Relaxed crystal structures

MnSi2 (P6222), relaxed in r2SCAN:
{"group": "P6_222", "cell": {"a": 4.321, "c": 6.383}, "sites": [["Mn", "3d", 0.5, 0, 0.5], ["Si", "6j", 0.1676, 0.3352, 0.5]]}
